Relaxed structures: I4/mcm Co2B(101) on I-43d Cu15Si4(110)

4 cells of Co2B(101) on 1 of Cu15Si4(110), with [11-1] along [1-1-1]; the film is strained by +4.5% and −2.4% in the plane and −1.1% along its normal. The learned potential PET-MAD placed the film on the substrate, for up to three pairs of terminations. DFT then relaxed up to 6 Å on each side of the interface, with the rest of the substrate held and the rest of the film rigid, and the same atoms of each slab alone.

The interface (28 B, 56 Co, 60 Cu and 16 Si atoms), relaxed in r2SCAN+rVV10:
160
Lattice="8.3064 0 0 -2.7688 7.8314 0 0 0 38.4" pbc="T T F"
Cu 3.493 3.337 7.372
Cu -0.664 4.23 7.354
Si 5.233 1.701 7.535
Cu 5.859 6.022 7.469
Cu 4.12 7.811 7.629
Cu 1.671 4.991 7.823
Si 1.158 2.661 8.04
Si -0.237 6.532 8.029
Cu 3.032 1.139 8.383
Si 3.819 5.537 8.559
Cu 5.515 3.85 8.674
Cu 1.989 7.308 8.694
Cu 0.788 0.359 8.834
Cu 7.27 2.136 8.768
Cu 0.059 4.537 9.604
Cu 2.814 3.38 9.687
Cu -2.07 5.919 9.884
Cu 5.08 1.767 9.955
Cu 4.155 7.436 10.068
Cu 0.083 6.935 10.376
Cu 0.667 2.36 10.547
Cu 2.245 5.622 10.561
Si 6.64 3.557 10.885
Cu 4.476 4.653 10.961
Cu 2.846 1.408 11.184
Si 0.73 0.012 11.403
Si 2.106 7.818 11.472
Cu 6.998 1.373 11.805
Cu 0.366 4.573 12.004
Si 2.524 3.59 12.072
Cu 4.854 2.463 12.294
Cu -1.873 5.589 12.329
Cu 4.231 6.846 12.464
Cu 0.078 7.436 12.805
Cu 0.891 1.85 12.966
Cu 2.077 5.873 13.134
Cu 6.985 3.414 13.303
Cu 4.216 4.51 13.464
Cu 5.044 0.397 13.804
Cu 3.122 2.049 13.991
Cu -2.077 7.342 13.982
Si -0.245 5.527 14.23
Cu 1.447 3.823 14.332
Cu 7.275 1.186 14.489
Si 3.889 6.534 14.774
Si 5.307 2.65 14.863
Cu 5.861 5.066 15.22
Cu 0.061 7.808 15.32
Si 1.128 1.613 15.394
Cu 1.677 5.977 15.576
Cu -0.627 3.481 15.72
Cu 3.577 4.16 15.817
Cu 5.624 0.646 16.166
Cu 5.545 7.371 16.26
Cu -0.556 5.836 16.701
Cu 3.561 1.902 16.807
Cu 1.511 3.199 17.052
Cu 3.509 6.275 17.098
Cu -0.493 1.62 17.331
Cu 5.739 3.059 17.293
Si 1.098 7.514 17.535
Cu 1.693 0.4 17.733
Cu 5.646 5.491 17.821
Cu 1.48 5.355 18.023
Si 3.554 3.971 18.235
Si -0.469 3.934 18.347
Cu 5.803 0.336 18.566
Si 5.315 7.607 19.092
Cu -0.637 6.136 19.296
Cu 1.129 2.087 19.364
Cu 4.639 2.282 19.387
Cu 3.671 5.929 19.477
Cu 7.059 2.05 19.57
Cu 3.199 0.46 19.827
Cu 5.925 4.39 19.922
Cu 1.835 4.331 20.031
Co 1.095 0.025 20.959
Co 5.386 0.015 20.98
Co -0.274 3.907 20.962
Co 3.9 3.903 21.088
B 0.036 1.857 21.331
B -1.335 5.769 21.313
B 4.159 1.789 21.357
B 2.811 5.742 21.365
Co 0.703 6.263 21.476
Co 4.862 6.296 21.513
Co 2.081 2.331 21.582
Co 6.109 2.369 21.655
Co 3.217 0.471 22.58
Co 7.374 0.52 22.586
Co 1.808 4.425 22.608
Co 5.972 4.458 22.598
B -0.303 4.947 22.749
B 1.08 1.008 22.779
B 5.238 0.989 22.828
B 3.858 4.952 22.815
Co -0.048 2.834 23.131
Co 2.728 6.737 23.137
Co -1.43 6.75 23.121
Co 4.109 2.804 23.174
Co 2.08 2.25 24.188
Co 6.249 2.256 24.203
Co 0.7 6.164 24.171
Co 4.86 6.178 24.185
B 2.345 0.147 24.469
B 6.49 0.158 24.464
B 0.967 4.064 24.48
B 5.121 4.073 24.47
Co 0.231 0.638 24.709
Co 4.379 0.632 24.712
Co -1.144 4.559 24.699
Co 3.005 4.554 24.71
Co 0.071 2.725 25.784
Co 4.224 2.725 25.784
Co -1.313 6.641 25.784
Co 2.84 6.641 25.784
B 2.115 3.227 26.043
B 6.268 3.227 26.043
B 0.73 7.143 26.043
B 4.884 7.143 26.043
Co 2.323 1.133 26.302
Co 6.476 1.133 26.302
Co 0.938 5.049 26.302
Co 5.091 5.049 26.302
Co 0.321 0.57 27.372
Co 4.474 0.57 27.372
Co -1.063 4.485 27.372
Co 3.09 4.485 27.372
B 3.298 2.391 27.631
B 7.451 2.391 27.631
B 1.913 6.307 27.631
B 6.067 6.307 27.631
Co 1.188 2.893 27.89
Co 5.342 2.893 27.89
Co -0.196 6.809 27.89
Co 3.957 6.809 27.89
Co 2.437 1.052 28.96
Co 6.59 1.052 28.96
Co 1.053 4.968 28.96
Co 5.206 4.968 28.96
B 0.327 1.555 29.219
B 4.481 1.555 29.219
B -1.057 5.47 29.219
B 3.096 5.47 29.219
Co -0.849 3.376 29.478
Co 3.304 3.376 29.478
Co -2.234 7.292 29.478
Co 1.92 7.292 29.478
Co 1.302 2.812 30.547
Co 5.456 2.812 30.547
Co -0.082 6.728 30.547
Co 4.071 6.728 30.547
B 1.51 0.718 30.806
B 5.663 0.718 30.806
B 0.126 4.634 30.806
B 4.279 4.634 30.806
Co 3.554 1.22 31.065
Co 7.707 1.22 31.065
Co 2.17 5.136 31.065
Co 6.323 5.136 31.065

The strained slab of I4/mcm Co2B(101) alone (28 B and 56 Co atoms), relaxed in r2SCAN+rVV10:
84
Lattice="8.3064 0 0 -2.7688 7.8314 0 0 0 24" pbc="T T F"
Co -0.29 3.902 7.028
Co 3.863 3.902 7.028
Co -1.675 7.818 7.028
Co 2.479 7.818 7.028
B 0.026 1.8 7.296
B 4.179 1.8 7.296
B -1.358 5.716 7.296
B 2.795 5.716 7.296
Co 2.025 2.332 7.471
Co 6.178 2.332 7.471
Co 0.64 6.247 7.471
Co 4.794 6.247 7.471
Co 3.203 0.51 8.526
Co 7.356 0.51 8.526
Co 1.819 4.426 8.526
Co 5.972 4.426 8.526
B 1.1 1.01 8.782
B 5.253 1.01 8.782
B -0.284 4.926 8.782
B 3.869 4.926 8.782
Co -0.042 2.804 9.106
Co 4.111 2.804 9.106
Co -1.426 6.72 9.106
Co 2.727 6.72 9.106
Co 2.092 2.267 10.146
Co 6.245 2.267 10.146
Co 0.708 6.183 10.146
Co 4.861 6.183 10.146
B 2.339 0.169 10.416
B 6.492 0.169 10.416
B 0.954 4.084 10.416
B 5.107 4.084 10.416
Co 0.228 0.646 10.66
Co 4.381 0.646 10.66
Co -1.157 4.562 10.66
Co 2.996 4.562 10.66
Co 0.074 2.737 11.741
Co 4.228 2.737 11.741
Co -1.31 6.652 11.741
Co 2.843 6.652 11.741
B 2.118 3.239 12
B 6.271 3.239 12
B 0.734 7.155 12
B 4.887 7.155 12
Co 2.326 1.145 12.259
Co 6.479 1.145 12.259
Co 0.942 5.06 12.259
Co 5.095 5.06 12.259
Co 0.324 0.581 13.329
Co 4.478 0.581 13.329
Co -1.06 4.497 13.329
Co 3.093 4.497 13.329
B 3.301 2.402 13.588
B 7.454 2.402 13.588
B 1.917 6.318 13.588
B 6.07 6.318 13.588
Co 1.192 2.905 13.847
Co 5.345 2.905 13.847
Co -0.193 6.82 13.847
Co 3.96 6.82 13.847
Co 2.44 1.064 14.916
Co 6.593 1.064 14.916
Co 1.056 4.979 14.916
Co 5.209 4.979 14.916
B 0.331 1.566 15.175
B 4.484 1.566 15.175
B -1.054 5.482 15.175
B 3.099 5.482 15.175
Co -0.846 3.388 15.434
Co 3.307 3.388 15.434
Co -2.23 7.303 15.434
Co 1.923 7.303 15.434
Co 1.306 2.824 16.504
Co 5.459 2.824 16.504
Co -0.079 6.74 16.504
Co 4.075 6.74 16.504
B 1.514 0.73 16.763
B 5.667 0.73 16.763
B 0.129 4.645 16.763
B 4.282 4.645 16.763
Co 3.557 1.232 17.022
Co 7.71 1.232 17.022
Co 2.173 5.148 17.022
Co 6.326 5.148 17.022

The interface (28 B, 56 Co, 60 Cu and 16 Si atoms), relaxed in r2SCAN+rVV10:
160
Lattice="8.3064 0 0 -2.7688 7.8314 0 0 0 38.4" pbc="T T F"
Cu 3.603 5.786 7.163
Cu 7.437 2.219 7.542
Cu 1.699 7.409 7.496
Cu 0.985 0.566 7.64
Cu -0.378 4.572 7.767
Cu 5.916 6.05 8.019
Cu 3.622 3.475 8.114
Si 5.267 1.695 8.231
Cu 4.169 7.779 8.35
Si 1.172 2.807 8.552
Cu 1.803 5.218 8.669
Si -0.24 6.702 8.737
Cu 3.031 1.25 8.942
Cu 5.9 3.842 9.091
Si 4.037 5.47 9.473
Cu 7.193 1.888 9.938
Cu 2.064 7.584 9.852
Cu 0.965 0.441 10.009
Cu 0.042 4.465 10.181
Cu 2.655 3.437 10.364
Cu -2.055 5.83 10.545
Cu 4.857 2.124 10.633
Cu 4.281 7.357 10.874
Cu 0.071 6.832 11.153
Cu 0.669 2.473 11.419
Cu 2.288 5.644 11.362
Si 6.67 3.586 11.639
Cu 4.48 4.573 11.713
Cu 2.825 1.376 11.852
Si 4.891 0.063 12.232
Si -2.031 7.826 12.275
Cu 7 1.381 12.552
Cu 0.353 4.597 12.71
Si 2.524 3.569 12.812
Cu 4.845 2.447 13.06
Cu -1.878 5.584 13.05
Cu 4.231 6.846 13.237
Cu 0.078 7.436 13.578
Cu 0.891 1.85 13.739
Cu 2.077 5.873 13.907
Cu 6.985 3.414 14.076
Cu 4.216 4.51 14.237
Cu 5.044 0.397 14.577
Cu 3.139 2.026 14.751
Cu -2.063 7.322 14.821
Si -0.225 5.533 15.026
Cu 1.516 3.831 15.112
Cu 7.294 1.212 15.266
Si 5.318 2.638 15.589
Si 3.862 6.487 15.579
Cu 5.898 5.09 15.938
Si 1.18 1.599 16.126
Cu 0.15 7.686 16.089
Cu -0.584 3.56 16.431
Cu 1.707 5.822 16.634
Cu 3.668 4.314 16.662
Cu 5.677 0.416 16.903
Cu 5.409 7.261 17.172
Cu 3.626 1.913 17.262
Cu 1.537 3.4 17.666
Cu -0.675 5.876 17.654
Cu 5.672 3.181 17.86
Cu -0.444 1.747 18.027
Cu 1.693 0.644 18.263
Si 1.207 7.436 18.354
Cu 3.502 6.281 18.519
Si -0.699 3.885 19.003
Si 3.417 3.856 19.018
Cu 5.962 0.887 19.217
Cu 1.416 5.302 19.42
Cu 5.724 5.297 19.375
Si 5.363 7.617 19.557
Cu 3.397 1.437 19.703
Cu 1.131 2.922 20.054
Cu -0.454 6.92 20.065
Cu 5.19 3.009 20.249
Co 3.723 4.913 21.071
Co 1.069 0.885 21.21
Co -0.379 4.743 21.155
Co 5.191 0.803 21.387
B 7.264 0.4 21.459
B 1.726 4.42 21.495
B 5.876 4.46 21.518
B 3.124 0.496 21.569
Co 7.154 2.453 21.621
Co 5.715 6.477 21.646
Co 1.544 6.456 21.711
Co 2.978 2.586 21.751
Co 0.83 3.044 22.748
Co 5.018 3.06 22.775
Co -0.566 6.945 22.759
Co 3.602 6.936 22.776
B 4.767 5.144 22.92
B 2.007 1.233 23.002
B 6.184 1.224 23.035
B 0.609 5.117 22.967
Co -0.077 0.742 23.29
Co -1.454 4.673 23.3
Co 2.716 4.673 23.28
Co 4.041 0.744 23.396
Co 2.843 2.593 24.37
Co 7.014 2.575 24.363
Co 1.462 6.472 24.358
Co 5.612 6.483 24.356
B 0.787 2.103 24.622
B 4.947 2.115 24.638
B -0.608 6.026 24.64
B 3.547 6.023 24.653
Co 1.934 0.279 24.883
Co 6.096 0.279 24.895
Co 0.553 4.194 24.871
Co 4.71 4.206 24.869
Co -0.191 0.828 25.959
Co 3.962 0.828 25.959
Co -1.576 4.744 25.959
Co 2.578 4.744 25.959
B -0.399 2.922 26.218
B 3.754 2.922 26.218
B -1.783 6.838 26.218
B 2.37 6.838 26.218
Co 1.711 2.42 26.477
Co 5.864 2.42 26.477
Co 0.326 6.336 26.477
Co 4.479 6.336 26.477
Co 1.846 0.345 27.547
Co 6 0.345 27.547
Co 0.462 4.261 27.547
Co 4.615 4.261 27.547
B 2.571 3.759 27.805
B 6.725 3.759 27.805
B 1.187 7.675 27.805
B 5.34 7.675 27.805
Co -0.405 1.938 28.064
Co 3.748 1.938 28.064
Co -1.789 5.853 28.064
Co 2.364 5.853 28.064
Co 1.596 2.501 29.134
Co 5.75 2.501 29.134
Co 0.212 6.417 29.134
Co 4.365 6.417 29.134
B 2.773 0.68 29.393
B 6.926 0.68 29.393
B 1.389 4.595 29.393
B 5.542 4.595 29.393
Co 0.729 0.177 29.652
Co 4.883 0.177 29.652
Co -0.655 4.093 29.652
Co 3.498 4.093 29.652
Co -0.519 2.018 30.722
Co 3.634 2.018 30.722
Co -1.904 5.934 30.722
Co 2.25 5.934 30.722
B 1.59 1.516 30.981
B 5.743 1.516 30.981
B 0.206 5.432 30.981
B 4.359 5.432 30.981
Co 1.382 3.61 31.24
Co 5.536 3.61 31.24
Co -0.002 7.526 31.24
Co 4.151 7.526 31.24

The interface (28 B, 56 Co, 60 Cu and 16 Si atoms), relaxed in r2SCAN+rVV10:
160
Lattice="8.3064 0 0 -2.7688 7.8314 0 0 0 38.4" pbc="T T F"
Cu 5.625 3.767 7.184
Cu 3.736 5.612 7.336
Cu 7.495 2.085 7.509
Cu 1.815 7.349 7.632
Cu 1.084 0.496 7.776
Cu -0.474 4.416 7.992
Cu 3.458 3.32 8.175
Cu 5.95 6.002 8.262
Si 5.299 1.698 8.37
Cu 4.199 7.748 8.502
Cu 1.772 5.087 8.739
Si 1.13 2.696 8.817
Si -0.173 6.614 8.883
Cu 3.103 1.137 9.195
Cu 5.617 3.855 9.63
Si 3.919 5.54 9.689
Cu 7.265 2.027 9.97
Cu 2.078 7.365 9.971
Cu 0.928 0.45 10.128
Cu 0.029 4.519 10.384
Cu 2.798 3.382 10.517
Cu 6.217 5.903 10.769
Cu 4.987 1.856 10.853
Cu 4.245 7.452 11.049
Cu 0.067 6.872 11.315
Cu 0.705 2.487 11.566
Cu 2.251 5.554 11.569
Si 6.679 3.577 11.844
Cu 4.489 4.579 11.919
Cu 2.837 1.383 12.066
Si 0.735 0 12.403
Si 4.888 0 12.403
Cu 7 1.381 12.744
Cu 0.353 4.597 12.901
Si 2.524 3.569 13.003
Cu -1.878 5.584 13.242
Cu 4.845 2.447 13.251
Cu 4.231 6.846 13.429
Cu 0.078 7.436 13.769
Cu 0.891 1.85 13.93
Cu 2.077 5.873 14.098
Cu 6.985 3.414 14.267
Cu 4.216 4.51 14.428
Cu 5.043 0.377 14.891
Cu 3.137 1.979 14.929
Cu -2.083 7.361 14.954
Si -0.229 5.517 15.167
Cu 1.528 3.784 15.251
Cu 7.273 1.237 15.484
Si 5.325 2.651 15.767
Si 3.846 6.533 15.778
Cu 5.895 5.149 16.069
Cu 0.063 7.675 16.296
Si 1.175 1.573 16.412
Cu -0.497 3.536 16.577
Cu 1.661 5.784 16.658
Cu 3.662 4.25 16.754
Cu 5.411 7.46 17.279
Cu 3.626 1.874 17.383
Cu 5.815 0.775 17.483
Cu -0.677 5.849 17.689
Cu 1.63 3.362 17.859
Cu 5.825 3.467 17.948
Cu 3.505 6.23 18.241
Cu -0.497 1.913 18.431
Si 1.267 7.265 18.447
Cu 1.429 0.375 18.891
Si 3.833 3.848 19.127
Si -0.426 4.136 19.28
Cu 5.73 5.582 19.28
Cu 1.858 5.088 19.545
Cu 3.495 1.266 19.674
Si 4.514 7.786 19.654
Cu 5.574 2.349 20.04
Cu -0.2 6.453 20.12
Cu 1.247 2.557 20.153
Co 2 7.088 21.052
Co 3.303 3.186 21.213
Co -2.302 7.096 21.223
Co -0.867 3.117 21.251
B 0.24 1.295 21.515
B 4.414 1.325 21.535
B -1.243 5.209 21.457
B 2.941 5.212 21.502
Co 5.12 4.679 21.646
Co 2.329 0.789 21.717
Co 6.567 0.758 21.686
Co 0.945 4.704 21.726
Co -0.214 6.531 22.738
Co 3.947 6.509 22.727
Co 1.186 2.628 22.774
Co 5.366 2.605 22.771
B 6.043 6.019 22.943
B 1.917 6.053 22.922
B 3.322 2.106 22.967
B 7.445 2.102 23.02
Co 0.269 0.317 23.34
Co 4.441 0.295 23.268
Co -1.113 4.249 23.308
Co 3.037 4.237 23.318
Co 2.315 0.87 24.344
Co 0.911 4.8 24.346
Co 5.066 4.787 24.346
Co 6.444 0.865 24.36
B 2.042 2.978 24.637
B 6.211 2.971 24.63
B 0.662 6.894 24.619
B 4.807 6.881 24.628
Co 0.005 2.489 24.884
Co 4.157 2.491 24.871
Co -1.381 6.408 24.862
Co 2.769 6.407 24.855
Co 0.163 0.402 25.948
Co 4.316 0.402 25.948
Co -1.222 4.318 25.948
Co 2.931 4.318 25.948
B 0.888 3.815 26.206
B 5.041 3.815 26.206
B -0.497 7.731 26.206
B 3.656 7.731 26.206
Co 2.064 1.994 26.465
Co 6.218 1.994 26.465
Co 0.68 5.91 26.465
Co 4.833 5.91 26.465
Co -0.087 2.558 27.535
Co 4.066 2.558 27.535
Co -1.472 6.473 27.535
Co 2.681 6.473 27.535
B 1.089 0.736 27.794
B 5.242 0.736 27.794
B -0.295 4.652 27.794
B 3.858 4.652 27.794
Co 3.199 0.234 28.053
Co 7.352 0.234 28.053
Co 1.814 4.15 28.053
Co 5.968 4.15 28.053
Co 1.95 2.075 29.123
Co 6.103 2.075 29.123
Co 0.566 5.99 29.123
Co 4.719 5.99 29.123
B -0.094 1.573 29.382
B 4.059 1.573 29.382
B -1.478 5.488 29.382
B 2.675 5.488 29.382
Co -0.301 3.667 29.641
Co 3.852 3.667 29.641
Co -1.686 7.582 29.641
Co 2.467 7.582 29.641
Co 3.084 0.315 30.711
Co 7.238 0.315 30.711
Co 1.7 4.23 30.711
Co 5.853 4.23 30.711
B 2.877 2.409 30.97
B 7.03 2.409 30.97
B 1.492 6.325 30.97
B 5.646 6.325 30.97
Co 0.833 1.907 31.228
Co 4.986 1.907 31.228
Co -0.551 5.822 31.228
Co 3.602 5.822 31.228
